Relaxed structures: Cmcm ZrTe5(010) on Pmn21 Ag3PSe4(010)

2 cells of ZrTe5(010) on 2 of Ag3PSe4(010), with [100] along [100]; the film is strained by −0.4% and −0.7% in the plane and +0.4% along its normal. The learned potential PET-MAD placed the film on the substrate, for up to three pairs of terminations. DFT then relaxed up to 6 Å on each side of the interface, with the rest of the substrate held and the rest of the film rigid, and the same atoms of each slab alone.

The interface (48 Ag, 16 P, 64 Se, 40 Te and 8 Zr atoms), relaxed in r2SCAN+rVV10:
176
Lattice="0 7.9721 0 -13.6347 0 0 0 0 56" pbc="T T F"
Se -9.807 1.784 7.226
Se -2.989 1.784 7.226
Se -9.803 6.195 7.225
Se -2.985 6.195 7.225
Se -12.723 7.962 8.215
Se -5.905 7.962 8.215
P -10.497 0.003 8.369
P -3.679 0.003 8.369
Ag -7.552 2.116 8.37
Ag -0.735 2.116 8.37
Ag -7.555 5.837 8.358
Ag -0.737 5.837 8.358
Ag -9.965 3.989 8.73
Ag -3.147 3.989 8.73
Se -12.836 3.983 9.258
Se -6.019 3.983 9.258
Se -9.579 0.003 10.429
Se -2.762 0.003 10.429
Ag -6.838 0 10.699
Ag -0.02 0 10.699
P -7.016 3.987 11.24
P -0.199 3.987 11.24
Se -9.247 3.985 11.262
Se -2.43 3.985 11.262
Ag -10.624 1.806 11.993
Ag -3.807 1.806 11.993
Ag -10.624 6.166 11.993
Ag -3.807 6.166 11.993
Se -13.167 2.17 12.321
Se -6.349 2.17 12.321
Se -13.167 5.802 12.321
Se -6.349 5.802 12.321
Se -9.758 1.816 14.53
Se -2.941 1.816 14.53
Se -9.758 6.157 14.53
Se -2.941 6.157 14.53
Ag -7.216 2.18 14.858
Ag -0.399 2.18 14.858
Ag -7.216 5.792 14.858
Ag -0.399 5.792 14.858
Se -12.659 0 15.606
P -10.439 0 15.649
Se -5.842 0 15.606
P -3.622 0 15.649
Ag -10.229 3.986 15.975
Ag -3.412 3.986 15.975
Se -12.914 3.986 16.35
Se -6.097 3.986 16.35
Se -9.505 0 17.667
Se -2.688 0 17.667
Ag -6.821 0 18.042
Ag -0.003 0 18.042
Se -9.251 3.986 18.411
P -7.031 3.986 18.367
Se -2.433 3.986 18.411
P -0.213 3.986 18.367
Ag -10.624 1.806 19.159
Ag -3.807 1.806 19.159
Ag -10.624 6.166 19.159
Ag -3.807 6.166 19.159
Se -13.167 2.17 19.487
Se -6.349 2.17 19.487
Se -13.167 5.802 19.487
Se -6.349 5.802 19.487
Se -9.758 1.816 21.696
Se -2.941 1.816 21.696
Se -9.758 6.157 21.696
Se -2.941 6.157 21.696
Ag -7.216 2.18 22.023
Ag -0.399 2.18 22.023
Ag -7.216 5.792 22.023
Ag -0.399 5.792 22.023
Se -12.659 0 22.772
P -10.439 0 22.815
Se -5.842 0 22.772
P -3.622 0 22.815
Ag -10.229 3.986 23.141
Ag -3.412 3.986 23.141
Se -12.914 3.986 23.516
Se -6.097 3.986 23.516
Se -9.505 0 24.833
Se -2.688 0 24.833
Ag -6.821 0 25.208
Ag -0.003 0 25.208
P -7.031 3.986 25.533
P -0.213 3.986 25.533
Se -9.251 3.986 25.577
Se -2.433 3.986 25.577
Ag -10.624 1.806 26.325
Ag -3.807 1.806 26.325
Ag -10.624 6.166 26.325
Ag -3.807 6.166 26.325
Se -13.167 2.17 26.653
Se -6.349 2.17 26.653
Se -13.167 5.802 26.653
Se -6.349 5.802 26.653
Se -9.758 1.816 28.862
Se -2.941 1.816 28.862
Se -9.758 6.157 28.862
Se -2.941 6.157 28.862
Ag -7.216 2.18 29.189
Ag -0.399 2.18 29.189
Ag -7.216 5.792 29.189
Ag -0.399 5.792 29.189
Se -5.842 0 29.923
Se -12.651 7.97 29.914
P -10.426 0.001 29.976
P -3.614 0.001 29.951
Ag -10.235 4.013 30.345
Ag -3.359 3.975 30.441
Se -12.963 3.978 30.725
Se -6.085 3.989 30.679
Se -2.598 0.017 31.93
Se -9.461 7.92 31.987
Ag -13.489 0.08 32.403
Ag -6.635 0.074 32.444
Se -9.223 3.671 32.74
P -6.998 3.947 32.719
P -0.261 4.068 32.762
Ag -3.91 2.016 32.857
Se -2.485 4.189 32.929
Ag -10.725 5.805 32.892
Ag -4.201 6.262 32.92
Ag -11.036 1.549 33.249
Se -13.143 5.87 33.831
Se -13.4 2.229 33.935
Se -6.226 2.215 33.898
Se -6.476 5.803 33.865
Te -11.193 0.064 36.109
Te -8.44 0.061 36.187
Te -11.142 4.04 36.176
Te -8.409 4.035 36.307
Te -3.027 2.058 37.437
Te -3.028 6.05 37.436
Zr -9.844 2.056 37.887
Zr -9.839 6.035 37.877
Te -0.53 0.072 38.111
Te -0.534 4.057 38.104
Te -5.579 0.068 38.2
Te -5.572 4.054 38.215
Te -12.427 2.066 39.328
Te -12.422 6.046 39.321
Te -7.326 2.058 39.432
Te -7.326 6.052 39.429
Zr -3.025 0.067 39.706
Zr -3.022 4.053 39.709
Te -9.851 0.059 40.101
Te -9.84 4.052 40.117
Te -4.394 2.061 41.407
Te -1.637 2.059 41.414
Te -4.394 6.047 41.407
Te -1.637 6.045 41.414
Te -11.21 2.057 43.501
Te -8.452 2.059 43.499
Te -11.21 6.043 43.501
Te -8.452 6.045 43.499
Te -3.046 0.072 44.885
Te -3.046 4.058 44.885
Zr -9.833 0.065 45.197
Zr -9.833 4.051 45.197
Te -0.494 2.066 45.534
Te -0.494 6.052 45.534
Te -5.533 2.07 45.551
Te -5.533 6.056 45.551
Te -12.377 0.074 46.731
Te -7.29 0.074 46.738
Te -12.377 4.061 46.731
Te -7.29 4.06 46.738
Zr -3.013 2.067 47.122
Zr -3.013 6.053 47.122
Te -9.862 2.056 47.432
Te -9.862 6.042 47.432
Te -4.391 0.075 48.82
Te -1.631 0.072 48.821
Te -4.391 4.061 48.82
Te -1.631 4.059 48.821

The strained slab of Cmcm ZrTe5(010) alone (40 Te and 8 Zr atoms), relaxed in r2SCAN+rVV10:
48
Lattice="0 7.9721 0 -13.6347 0 0 0 0 25.92" pbc="T T F"
Te -11.177 0.075 6.594
Te -8.419 0.074 6.612
Te -11.177 4.064 6.596
Te -8.419 4.061 6.615
Te -3.058 2.057 7.981
Te -3.059 6.044 7.982
Zr -9.811 2.068 8.302
Zr -9.81 6.056 8.302
Te -5.542 0.077 8.7
Te -0.456 0.077 8.664
Te -5.541 4.064 8.702
Te -0.457 4.063 8.66
Te -12.339 2.075 9.86
Te -7.296 2.067 9.896
Te -12.339 6.058 9.858
Te -7.296 6.054 9.898
Zr -2.994 0.068 10.218
Zr -2.993 4.054 10.217
Te -9.873 0.075 10.538
Te -9.872 4.062 10.537
Te -4.371 2.062 11.911
Te -1.613 2.06 11.918
Te -4.371 6.048 11.911
Te -1.613 6.046 11.918
Te -11.187 2.059 14.005
Te -8.429 2.061 14.004
Te -11.187 6.045 14.005
Te -8.429 6.047 14.004
Te -3.023 0.073 15.389
Te -3.023 4.059 15.389
Zr -9.81 0.066 15.701
Zr -9.81 4.053 15.701
Te -0.47 2.068 16.039
Te -0.47 6.054 16.039
Te -5.51 2.071 16.056
Te -5.51 6.057 16.056
Te -12.354 0.076 17.235
Te -7.267 0.075 17.243
Te -12.354 4.062 17.235
Te -7.267 4.061 17.243
Zr -2.989 2.068 17.626
Zr -2.989 6.054 17.626
Te -9.839 2.057 17.937
Te -9.839 6.043 17.937
Te -4.368 0.076 19.324
Te -1.608 0.074 19.326
Te -4.368 4.062 19.324
Te -1.608 4.06 19.326
